Relaxed structures from a DFT study of these cases:
- W in place of one Co atom in the top plane of the Co/Si-terminated CoSi2(110) surface
- W in place of one Co atom 1.9 Å below the Co/Si-terminated CoSi2(110) surface
- W in place of one Co atom 3.8 Å below the Co/Si-terminated CoSi2(110) surface

They can include metastable forms, forms that only their symmetry keeps from distorting, and reference structures, such as a clean host or a free molecule. Many lattices were held, and may come from another functional. Learned potentials proposed many of the starting structures, and made any amorphous part.

A slab (23 Co, 48 Si and 1 W atoms), relaxed in rev-vdW-DF2 with the first 24 atoms held:
72
Lattice="9.2596 0 0 -3.0865 8.73 0 0 0 23" pbc="T T F"
Si 0.772 1.091 5.5
Co 3.086 1.091 5.5
Si 5.401 1.091 5.5
Co 0 3.274 5.5
Si 2.315 3.274 5.5
Si 6.945 3.274 5.5
Si -0.772 5.456 5.5
Si 3.858 5.456 5.5
Co 6.173 5.456 5.5
Si 0.772 7.639 5.5
Co 3.086 7.639 5.5
Si 5.402 7.639 5.5
Co 0 0 7.39
Si 2.315 0 7.39
Si 6.945 0 7.39
Si -0.772 2.183 7.39
Si 3.858 2.183 7.39
Co 6.173 2.183 7.39
Si 0.772 4.365 7.39
Co 3.087 4.365 7.39
Si 5.401 4.365 7.39
Si -2.315 6.548 7.39
Co 0 6.548 7.39
Si 2.315 6.548 7.39
Si 0.785 1.107 9.262
Co 3.097 1.091 9.268
Si 5.41 1.109 9.293
Co 0.001 3.283 9.291
Si 2.322 3.28 9.29
Si 6.942 3.282 9.282
Si 3.854 5.45 9.293
Si -0.777 5.461 9.288
Co 6.166 5.457 9.303
Si 0.756 7.628 9.297
Co 3.074 7.64 9.287
Si 5.387 7.631 9.263
Co -0.007 0.018 11.112
Si 3.87 2.202 11.143
Si -0.777 8.722 11.145
Si 6.925 0.029 11.164
Si -0.773 2.187 11.172
Co 6.181 2.231 11.194
Si 0.757 4.332 11.218
Co 3.081 4.368 11.196
Co -0.023 6.519 11.2
Si 2.285 6.525 11.153
Si 6.92 6.541 11.2
Si 5.409 4.412 11.25
Si 5.328 7.657 12.94
Co 3.116 1.095 12.982
Co 3.03 7.615 13
Si 0.803 0.989 13.089
Si 5.414 1.082 13.073
Co -0.016 3.188 13.118
Si 2.315 3.253 13.096
Si 6.912 3.283 13.134
Si -0.789 5.415 13.09
Si 3.822 5.435 13.135
Si 0.722 7.611 13.106
Co 6.17 5.545 13.174
Si 8.483 1.909 14.895
Co 6.162 2.092 14.919
Si 0.73 4.412 14.921
Si 2.211 6.535 14.925
Si 2.49 0.12 14.977
Si 3.841 2.16 14.958
Co 3.013 4.344 14.96
Si 5.33 4.254 14.984
Co -0.174 6.545 14.973
Si 3.792 8.616 15.04
W 6.296 8.219 15.096
Si 6.967 5.865 15.486

A slab (23 Co, 48 Si and 1 W atoms), relaxed in rev-vdW-DF2 with the first 24 atoms held:
72
Lattice="9.2596 0 0 -3.0865 8.73 0 0 0 23" pbc="T T F"
Si 0.772 1.091 5.5
Co 3.086 1.091 5.5
Si 5.401 1.091 5.5
Co 0 3.274 5.5
Si 2.315 3.274 5.5
Si 6.945 3.274 5.5
Si -0.772 5.456 5.5
Si 3.858 5.456 5.5
Co 6.173 5.456 5.5
Si 0.772 7.639 5.5
Co 3.086 7.639 5.5
Si 5.402 7.639 5.5
Co 0 0 7.39
Si 2.315 0 7.39
Si 6.945 0 7.39
Si -0.772 2.183 7.39
Si 3.858 2.183 7.39
Co 6.173 2.183 7.39
Si 0.772 4.365 7.39
Co 3.087 4.365 7.39
Si 5.401 4.365 7.39
Si -2.315 6.548 7.39
Co 0 6.548 7.39
Si 2.315 6.548 7.39
Si 0.811 1.139 9.221
Si 5.37 7.586 9.221
Co 3.109 1.103 9.281
Si 5.417 1.101 9.303
Co -0.001 3.288 9.293
Si 2.319 3.295 9.307
Si 6.941 3.255 9.303
Si 3.839 5.445 9.308
Co 6.169 5.431 9.282
Si -0.762 5.461 9.29
Si 0.771 7.628 9.29
Co 3.073 7.636 9.293
Co -3.042 8.699 11.002
Si -2.277 6.519 11.148
Si -0.732 8.704 11.148
Si 6.959 0.005 11.159
Si 3.851 2.199 11.183
Co 6.169 2.185 11.224
Si 8.488 2.167 11.159
Co 3.06 4.384 11.229
Si 5.384 4.366 11.183
Co 0.045 6.516 11.211
Si 0.741 4.311 11.252
Si 2.356 6.594 11.252
Si 0.804 1.054 12.884
Si 5.447 7.621 12.885
Co 3.082 1.098 13.04
Co 6.165 5.458 13.04
Co -0.063 3.131 13.148
Si 2.286 3.297 13.144
Si -0.784 5.413 13.093
Si 3.826 5.476 13.144
Si 0.808 7.664 13.093
Co 3.2 7.745 13.148
Si 5.401 1.141 13.161
Si 6.897 3.257 13.162
Co -0.138 6.645 14.85
W 8.753 0.359 14.876
Si 3.833 2.201 14.949
Si 5.375 4.382 14.95
Si 2.063 0.098 14.973
Co 3.049 4.391 14.981
Si 0.712 4.481 14.995
Si 2.186 6.565 14.996
Si 6.768 6.752 14.972
Co 6.183 2.175 15.084
Si -0.858 2.768 15.371
Si 3.278 8.615 15.371

A slab (23 Co, 48 Si and 1 W atoms), relaxed in rev-vdW-DF2 with the first 24 atoms held:
72
Lattice="9.2596 0 0 -3.0865 8.73 0 0 0 23" pbc="T T F"
Si 0.772 1.091 5.5
Co 3.086 1.091 5.5
Si 5.401 1.091 5.5
Co 0 3.274 5.5
Si 2.315 3.274 5.5
Si 6.945 3.274 5.5
Si -0.772 5.456 5.5
Si 3.858 5.456 5.5
Co 6.173 5.456 5.5
Si 0.772 7.639 5.5
Co 3.086 7.639 5.5
Si 5.402 7.639 5.5
Co 0 0 7.39
Si 2.315 0 7.39
Si 6.945 0 7.39
Si -0.772 2.183 7.39
Si 3.858 2.183 7.39
Co 6.173 2.183 7.39
Si 0.772 4.365 7.39
Co 3.087 4.365 7.39
Si 5.401 4.365 7.39
Si -2.315 6.548 7.39
Co 0 6.548 7.39
Si 2.315 6.548 7.39
Si 0.755 1.051 9.3
Co 3.064 1.107 9.271
Si 5.38 1.083 9.26
Co 0.024 3.257 9.265
Si 2.348 3.303 9.3
Si 6.956 3.283 9.261
Si -0.776 5.442 9.261
Si 3.861 5.462 9.297
Co 3.083 7.641 9.291
Si 5.397 7.634 9.297
Si 0.772 7.661 9.26
Co 6.174 5.456 9.358
Si 8.477 2.111 11.085
Si 3.85 2.227 11.139
Co 6.155 2.185 11.113
Si 0.836 4.399 11.085
Co -0.008 6.563 11.113
Si -0.816 8.722 11.139
Co 3.142 4.433 11.243
Si 2.319 6.596 11.212
Si 3.814 8.71 11.212
Co 6.127 8.655 11.243
Si 5.432 4.415 11.314
Si 6.908 6.502 11.314
Co 0.089 3.211 12.859
Si 7.064 3.168 12.912
Si -0.633 5.379 12.912
Co 3.03 1.131 12.968
Si 0.728 1.054 13.128
Si 5.315 1.174 13.053
Si 2.335 3.327 13.128
Si 0.664 7.693 13.053
Si 3.789 5.49 13.241
Co 2.995 7.703 13.167
Si 5.347 7.693 13.242
W 6.308 5.36 13.771
Co 6.086 2.471 14.789
Co -0.301 6.533 14.789
Si 6.851 0.295 14.894
Si -0.845 2.392 14.894
Si 0.55 4.365 14.894
Si 2.006 6.537 14.893
Si 2.279 0.157 14.992
Si 3.698 2.164 14.992
Co 9.1 0.26 15.07
Co 2.789 4.429 15.07
Si 4.93 4.278 15.509
Si -2.39 7.021 15.508

A slab (23 Co, 48 Si and 1 W atoms), relaxed in rev-vdW-DF2 with the first 24 atoms held:
72
Lattice="9.2596 0 0 -3.0865 8.73 0 0 0 23" pbc="T T F"
Si 0.772 1.091 5.5
Co 3.086 1.091 5.5
Si 5.401 1.091 5.5
Co 0 3.274 5.5
Si 2.315 3.274 5.5
Si 6.945 3.274 5.5
Si -0.772 5.456 5.5
Si 3.858 5.456 5.5
Co 6.173 5.456 5.5
Si 0.772 7.639 5.5
Co 3.086 7.639 5.5
Si 5.402 7.639 5.5
Co 0 0 7.39
Si 2.315 0 7.39
Si 6.945 0 7.39
Si -0.772 2.183 7.39
Si 3.858 2.183 7.39
Co 6.173 2.183 7.39
Si 0.772 4.365 7.39
Co 3.087 4.365 7.39
Si 5.401 4.365 7.39
Si -2.315 6.548 7.39
Co 0 6.548 7.39
Si 2.315 6.548 7.39
Co -0.006 3.278 9.247
Si 0.791 1.112 9.256
Co 3.111 1.074 9.284
Si 2.301 3.249 9.256
Si 6.956 3.241 9.286
Co 6.19 5.445 9.35
Si -0.737 5.457 9.286
Si 3.804 5.479 9.259
Co 3.051 7.664 9.315
Si 5.362 7.682 9.259
Si 5.431 1.133 9.351
Si 0.742 7.597 9.351
Si 5.149 4.221 10.937
Si -2.264 6.833 10.937
Si 2.371 0.032 11.194
Si 6.967 0.033 11.19
Co 0.011 0.109 11.153
Si 3.847 2.119 11.194
Si -0.738 2.234 11.171
Si 0.734 4.316 11.171
Co 2.987 4.318 11.153
Si 2.291 6.516 11.19
Co 6.214 2.269 11.33
Co -0.068 6.48 11.33
W 6.773 5.032 12.528
Si 4.103 5.309 13.023
Co 3.277 7.504 13.011
Si 5.622 7.457 13.023
Si 0.846 1.048 13.129
Co 3.181 1.024 13.064
Si 2.381 3.218 13.129
Co 0.015 3.263 13.083
Si 5.498 0.943 13.21
Si 0.943 7.597 13.21
Si 7.11 2.788 13.422
Si -0.258 5.462 13.422
Co 3.337 4.253 14.908
Si 5.668 4.302 14.863
Si -2.167 6.317 14.863
Co -2.897 8.531 14.908
Si 3.963 2.005 15.047
Si 2.582 6.462 15.006
Si 4.028 8.507 15.006
Si -0.569 8.69 15.047
Si -0.5 2.052 15.147
Si 0.986 4.152 15.147
Co 6.276 1.911 15.199
Co 0.291 6.541 15.199

A slab (23 Co, 48 Si and 1 W atoms), relaxed in rev-vdW-DF2 with the first 24 atoms held:
72
Lattice="9.2596 0 0 -3.0865 8.73 0 0 0 23" pbc="T T F"
Si 0.772 1.091 5.5
Co 3.086 1.091 5.5
Si 5.401 1.091 5.5
Co 0 3.274 5.5
Si 2.315 3.274 5.5
Si 6.945 3.274 5.5
Si -0.772 5.456 5.5
Si 3.858 5.456 5.5
Co 6.173 5.456 5.5
Si 0.772 7.639 5.5
Co 3.086 7.639 5.5
Si 5.402 7.639 5.5
Co 0 0 7.39
Si 2.315 0 7.39
Si 6.945 0 7.39
Si -0.772 2.183 7.39
Si 3.858 2.183 7.39
Co 6.173 2.183 7.39
Si 0.772 4.365 7.39
Co 3.087 4.365 7.39
Si 5.401 4.365 7.39
Si -2.315 6.548 7.39
Co 0 6.548 7.39
Si 2.315 6.548 7.39
Co 3.088 1.085 9.265
Si 5.386 1.117 9.282
Co -0.008 3.271 9.267
Si 2.313 3.274 9.298
Si 6.915 3.28 9.282
Si -0.745 5.447 9.278
Si 3.858 5.458 9.298
Co 6.18 5.458 9.265
Si 0.789 7.617 9.278
Co 3.087 7.648 9.268
Si 0.76 1.075 9.351
Si 5.413 7.655 9.351
Si 6.822 0.089 11.112
Si 8.364 2.268 11.111
Si -2.195 6.465 11.103
Si -0.654 8.645 11.103
Si 3.771 2.151 11.228
Co 6.05 2.269 11.208
Si 0.769 4.28 11.226
Co 3.087 4.364 11.22
Si 5.402 4.457 11.228
Co 0.115 6.466 11.197
Si 2.394 6.578 11.226
W 0.001 0 11.712
Co 2.878 0.982 13.062
Si 5.317 1.127 13.137
Co -0.045 3.071 13.066
Si 2.298 3.259 13.129
Si 6.883 3.342 13.136
Si -0.724 5.403 13.128
Si 3.866 5.477 13.129
Co 6.207 5.689 13.062
Si 0.838 7.612 13.128
Co 3.263 7.749 13.066
Si 0.717 1.047 13.855
Si 5.426 7.705 13.854
Si 3.759 2.107 14.991
Co 6.085 2.244 14.967
Si 0.735 4.282 14.991
Co 3.09 4.363 14.953
Si 5.439 4.483 14.992
Co 0.056 6.508 14.954
Si 2.381 6.61 14.99
Si 6.78 0.016 15.249
Si 8.418 2.333 15.25
Si -2.27 6.431 15.257
Si -0.648 8.726 15.258
Co 9.231 0.02 15.666

A slab (23 Co, 48 Si and 1 W atoms), relaxed in rev-vdW-DF2 with the first 24 atoms held:
72
Lattice="9.2596 0 0 -3.0865 8.73 0 0 0 23" pbc="T T F"
Si 0.772 1.091 5.5
Co 3.086 1.091 5.5
Si 5.401 1.091 5.5
Co 0 3.274 5.5
Si 2.315 3.274 5.5
Si 6.945 3.274 5.5
Si -0.772 5.456 5.5
Si 3.858 5.456 5.5
Co 6.173 5.456 5.5
Si 0.772 7.639 5.5
Co 3.086 7.639 5.5
Si 5.402 7.639 5.5
Co 0 0 7.39
Si 2.315 0 7.39
Si 6.945 0 7.39
Si -0.772 2.183 7.39
Si 3.858 2.183 7.39
Co 6.173 2.183 7.39
Si 0.772 4.365 7.39
Co 3.087 4.365 7.39
Si 5.401 4.365 7.39
Si -2.315 6.548 7.39
Co 0 6.548 7.39
Si 2.315 6.548 7.39
Si 0.735 1.069 9.3
Co 3.058 1.1 9.283
Si 5.384 1.105 9.29
Co -0.003 3.244 9.295
Si 2.319 3.3 9.282
Si 6.926 3.285 9.29
Si -0.741 5.442 9.296
Si 3.835 5.444 9.281
Co 6.155 5.48 9.283
Si 0.795 7.615 9.296
Co 3.114 7.652 9.295
Si 5.41 7.681 9.3
Si 2.367 0.056 11.077
Si 6.909 6.48 11.077
Si 6.985 0.036 11.154
Si 8.467 2.133 11.154
Si 3.859 2.198 11.21
Co 6.162 2.19 11.192
Si 0.762 4.369 11.181
Co 3.075 4.373 11.199
Si 5.387 4.359 11.21
Co 0.001 6.547 11.223
Si 2.308 6.556 11.181
Co -0.054 3.203 13.004
Co 3.135 7.714 13.004
Co 3.027 1.1 13.063
Si 5.367 1.148 13.141
Si 2.292 3.317 13.134
Si 6.879 3.287 13.141
Si 3.81 5.463 13.135
Co 6.145 5.509 13.063
W -1.592 7.673 13.092
Si -0.725 5.317 13.155
Si 0.918 7.641 13.155
Si 0.673 1.204 13.422
Si 5.262 7.694 13.422
Si 3.789 2.202 14.971
Co 6.113 2.225 15.001
Si 0.68 4.332 15.039
Co 3.028 4.406 14.984
Si 5.36 4.423 14.971
Co -0.054 6.585 14.979
Si 2.315 6.644 15.039
Si -0.807 2.299 15.139
Si 3.736 8.723 15.14
Co 9.218 0.029 15.242
Si 2.376 0.173 15.278
Si 6.802 6.432 15.278
